Relaxed structures from a DFT study of the C54 TiSi2(001) / 7 atomic planes of N-terminated rock-salt TiN(111) / bcc Mo(110) junction

They can include metastable forms and reference structures, such as a clean host or a free molecule. Learned potentials proposed many of the starting structures, and made any amorphous part.

One of the parted halves (N72Si66Ti87), relaxed in r2SCAN with the first 42 atoms held:
225
Lattice="8.1175 0 0 -3.7439 17.0986 0 0 0 41" pbc="T T F"
Ti 2.052 1.221 6.5
Si 4.787 1.224 6.508
Si 7.434 1.219 6.508
Si 0.773 3.667 6.508
Si 3.42 3.661 6.508
Ti 6.156 3.664 6.5
Si -0.594 6.104 6.508
Ti 2.142 6.107 6.5
Si 4.877 6.109 6.508
Ti -1.872 8.549 6.5
Si 3.51 8.547 6.508
Si 0.863 8.552 6.508
Si -0.504 10.989 6.508
Ti 2.232 10.992 6.5
Si 4.967 10.995 6.508
Ti -1.782 13.435 6.5
Si 0.953 13.437 6.508
Si 3.6 13.432 6.508
Si -3.06 15.88 6.508
Si -0.414 15.875 6.508
Ti 2.322 15.877 6.5
Ti 0 0 8.638
Si 2.735 0.003 8.63
Si 1.368 2.44 8.63
Ti 4.104 2.443 8.638
Si 6.839 2.445 8.63
Ti 0.09 4.885 8.638
Si 2.825 4.888 8.63
Si 5.472 4.883 8.63
Si -1.188 7.331 8.63
Si 1.458 7.325 8.63
Ti 4.194 7.328 8.638
Ti 0.18 9.771 8.638
Si 2.915 9.773 8.63
Si 5.562 9.768 8.63
Si -1.099 12.216 8.63
Si 1.548 12.211 8.63
Ti 4.284 12.213 8.638
Si -2.465 14.653 8.63
Ti 0.27 14.656 8.638
Si 3.005 14.659 8.63
Si 1.638 17.096 8.63
Si 4.9 8.543 10.731
Ti 2.16 8.558 10.74
Si 3.534 10.988 10.71
Si 5.058 13.379 10.75
Si 1.007 15.898 10.74
Si 3.663 15.899 10.738
Si 0.731 1.206 10.814
Ti 6.098 1.229 10.761
Si 3.348 1.284 10.801
Si -0.653 3.643 10.782
Si 4.841 3.67 10.781
Si 0.812 6.099 10.804
Si 3.437 6.142 10.791
Ti 6.19 6.103 10.807
Si -0.568 8.555 10.816
Ti -1.815 10.958 10.763
Si -0.443 13.405 10.787
Ti 2.276 13.458 10.785
Ti -1.733 15.884 10.75
Ti 2.097 3.678 10.877
Si 0.87 10.962 10.86
Ti 4.069 0.029 12.848
Ti 4.159 9.792 12.813
Si 2.928 12.13 12.83
Ti 4.438 14.645 12.782
Si -0.893 14.748 12.808
Si 3.039 17.061 12.845
Si 5.47 2.457 12.927
Si 6.875 4.751 12.936
Ti 4.131 4.876 12.898
Si 2.828 7.344 12.856
Si 5.424 7.502 12.945
Si 5.481 12.013 12.867
Si -2.46 17.053 12.929
Ti 0.019 2.409 12.97
Ti 0.041 7.238 12.952
Si -1.243 9.677 12.979
Si 1.504 9.675 13.008
Ti 0.153 12.169 12.98
Si 1.768 14.809 12.959
Si 2.77 2.404 13.062
Si 1.411 4.927 13.132
Si -2.046 13.63 14.457
Si 5.693 5.921 14.647
Si 3.094 13.755 14.697
Si 0.422 15.723 14.743
Si 6.655 1.716 15.022
Si 0.533 3.484 15.125
Si 3.039 5.289 15.063
Ti 2.315 11.159 15.123
Ti 4.17 16.171 15.101
Ti 2.043 0.916 15.168
Ti 4.255 2.728 15.219
Ti 0.153 9.286 15.198
Si 4.671 10.01 15.182
Si 0.615 6.486 15.33
Si -0.365 12.047 15.428
N 2.316 6.582 16.086
N 6.704 0.329 16.211
N 0.24 4.899 16.233
N 4.15 11.405 16.245
N -1.581 13.316 16.151
N 3.676 1.193 16.332
N 6.011 2.943 16.268
N 3.162 4.037 16.334
N 1.779 9.633 16.341
N -0.983 10.624 16.318
N 3.488 14.507 16.257
N -2.328 16.411 16.26
N 0.903 2.22 16.357
N 5.467 5.885 16.374
N -0.313 7.681 16.366
N 4.808 8.778 16.399
N 1.114 12.446 16.369
N 0.58 15.365 16.376
Ti 2.937 12.796 17.411
Ti -2.871 14.791 17.442
Ti 0.25 0.547 17.543
Ti 5.382 1.39 17.53
Ti 4.9 4.255 17.53
Ti 4.275 7.165 17.452
Ti -1.598 8.98 17.501
Ti 3.451 9.922 17.543
Ti -2.353 11.8 17.479
Ti 0.102 13.79 17.529
Ti 2.309 15.724 17.467
Ti -0.664 16.691 17.46
Ti 2.553 2.438 17.596
Ti -0.44 3.32 17.586
Ti 1.978 5.175 17.627
Ti -1.018 6.188 17.57
Ti 1.34 8.087 17.576
Ti 0.681 10.875 17.643
N 5.939 7.429 18.741
N 5.314 10.277 18.74
N -0.55 12.181 18.737
N 4.688 13.129 18.651
N 1.779 14.095 18.687
N -1.146 15.029 18.688
N 4.074 16.008 18.682
N 1.132 16.931 18.733
N 1.98 0.816 18.76
N 7.165 1.755 18.768
N 4.288 2.703 18.778
N 1.341 3.651 18.808
N 6.579 4.592 18.779
N 3.677 5.548 18.752
N 0.767 6.457 18.774
N 3.052 8.339 18.764
N 0.113 9.304 18.79
N 2.416 11.257 18.755
Ti 3.504 14.401 19.874
Ti -2.327 16.29 19.946
Ti 6.68 0.154 19.97
Ti 3.743 1.1 19.99
Ti 0.843 2.058 20.005
Ti 6.015 2.997 20.023
Ti 3.118 3.949 20.03
Ti 0.194 4.901 20.04
Ti 5.363 5.844 19.964
Ti 2.488 6.809 20.019
Ti -0.438 7.735 20.01
Ti 4.774 8.692 19.953
Ti 1.86 9.634 19.997
Ti -1.021 10.594 20.016
Ti 4.122 11.542 19.979
Ti 1.244 12.514 19.964
Ti -1.677 13.441 19.966
Ti 0.613 15.384 19.964
N -2.872 14.703 21.049
N 0.242 0.452 21.109
N 5.451 1.398 21.116
N 2.542 2.357 21.144
N -0.38 3.307 21.14
N 4.834 4.254 21.14
N 1.925 5.207 21.143
N -0.989 6.159 21.14
N 4.207 7.11 21.126
N 1.299 8.057 21.136
N -1.62 9.012 21.117
N 3.588 9.975 21.112
N 0.662 10.92 21.121
N -2.255 11.866 21.073
N 2.967 12.813 21.079
N 0.024 13.765 21.066
N 2.324 15.652 21.061
N -0.59 16.603 21.088
Ti 5.396 10.331 22.649
Ti 2.488 11.283 22.644
Ti -0.422 12.233 22.648
Ti 4.772 13.181 22.614
Ti 1.87 14.132 22.615
Ti -1.049 15.078 22.621
Ti 4.155 16.03 22.625
Ti 1.24 16.979 22.646
Ti 2.07 0.825 22.658
Ti 7.273 1.777 22.673
Ti 4.356 2.728 22.685
Ti 1.448 3.677 22.697
Ti 6.648 4.629 22.682
Ti 3.735 5.583 22.683
Ti 0.82 6.533 22.691
Ti 6.024 7.481 22.662
Ti 3.111 8.432 22.665
Ti 0.197 9.385 22.673
N 6.683 0.146 23.405
N 3.77 1.097 23.422
N 0.857 2.05 23.433
N 6.061 3.004 23.437
N 3.15 3.962 23.448
N 0.231 4.911 23.445
N 5.437 5.867 23.433
N 2.525 6.819 23.439
N -0.397 7.77 23.433
N 4.812 8.72 23.418
N 1.902 9.672 23.42
N -1.022 10.624 23.411
N 4.189 11.572 23.398
N 1.277 12.525 23.393
N -1.649 13.464 23.379
N 3.562 14.409 23.375
N 0.647 15.351 23.381
N -2.269 16.297 23.391

One of the parted halves (Mo100), relaxed in r2SCAN with the first 40 atoms held:
100
Lattice="8.1175 0 0 -3.7439 17.0986 0 0 0 41" pbc="T T F"
Mo 6.117 0.16 31.667
Mo 3.089 1.015 31.667
Mo 0.06 1.87 31.667
Mo 5.15 2.725 31.667
Mo 2.121 3.58 31.667
Mo -0.907 4.435 31.667
Mo 4.182 5.29 31.667
Mo 1.154 6.145 31.667
Mo 6.243 7 31.667
Mo 3.215 7.855 31.667
Mo 0.186 8.71 31.667
Mo 5.276 9.564 31.667
Mo 2.247 10.419 31.667
Mo -0.781 11.274 31.667
Mo 4.308 12.129 31.667
Mo 1.28 12.984 31.667
Mo -1.749 13.839 31.667
Mo 3.341 14.694 31.667
Mo 0.312 15.549 31.667
Mo -2.716 16.404 31.667
Mo 4.603 0.588 33.907
Mo 1.575 1.443 33.907
Mo 6.664 2.298 33.907
Mo 3.635 3.152 33.907
Mo 0.607 4.007 33.907
Mo 5.696 4.862 33.907
Mo 2.668 5.717 33.907
Mo -0.36 6.572 33.907
Mo 4.729 7.427 33.907
Mo 1.7 8.282 33.907
Mo -1.328 9.137 33.907
Mo 3.761 9.992 33.907
Mo 0.733 10.847 33.907
Mo -2.295 11.702 33.907
Mo 2.794 12.557 33.907
Mo -0.234 13.412 33.907
Mo 4.855 14.267 33.907
Mo 1.826 15.122 33.907
Mo -1.202 15.976 33.907
Mo 3.887 16.831 33.907
Mo 4.604 0.586 25.033
Mo 1.575 1.443 25.033
Mo 6.664 2.298 25.034
Mo 3.636 3.151 25.034
Mo 0.607 4.006 25.033
Mo 5.696 4.862 25.033
Mo 2.668 5.718 25.034
Mo -0.361 6.571 25.034
Mo 4.729 7.426 25.033
Mo 1.7 8.282 25.033
Mo -1.327 9.138 25.034
Mo 3.761 9.99 25.034
Mo 0.734 10.846 25.034
Mo -2.296 11.701 25.033
Mo 2.795 12.557 25.035
Mo -0.234 13.41 25.034
Mo 4.856 14.266 25.033
Mo 1.827 15.121 25.033
Mo -1.202 15.977 25.034
Mo 3.889 16.83 25.034
Mo 6.117 0.159 27.174
Mo 3.089 1.015 27.174
Mo 0.06 1.87 27.174
Mo 5.149 2.725 27.174
Mo 2.121 3.579 27.174
Mo -0.907 4.435 27.174
Mo 4.182 5.29 27.174
Mo 1.154 6.144 27.174
Mo 6.243 6.999 27.174
Mo 3.215 7.854 27.174
Mo 0.186 8.71 27.174
Mo 5.276 9.564 27.174
Mo 2.247 10.419 27.174
Mo -0.781 11.274 27.174
Mo 4.308 12.129 27.174
Mo 1.28 12.984 27.174
Mo -1.749 13.839 27.174
Mo 3.341 14.694 27.174
Mo 0.313 15.549 27.174
Mo -2.716 16.404 27.174
Mo 4.603 0.587 29.425
Mo 1.575 1.443 29.425
Mo 6.664 2.297 29.425
Mo 3.636 3.152 29.425
Mo 0.607 4.007 29.425
Mo 5.696 4.862 29.425
Mo 2.668 5.717 29.425
Mo -0.36 6.572 29.425
Mo 4.729 7.427 29.425
Mo 1.7 8.282 29.425
Mo -1.328 9.137 29.425
Mo 3.761 9.992 29.425
Mo 0.733 10.847 29.425
Mo -2.295 11.702 29.425
Mo 2.794 12.557 29.425
Mo -0.234 13.412 29.425
Mo 4.855 14.266 29.425
Mo 1.827 15.121 29.425
Mo -1.202 15.976 29.425
Mo 3.887 16.831 29.425
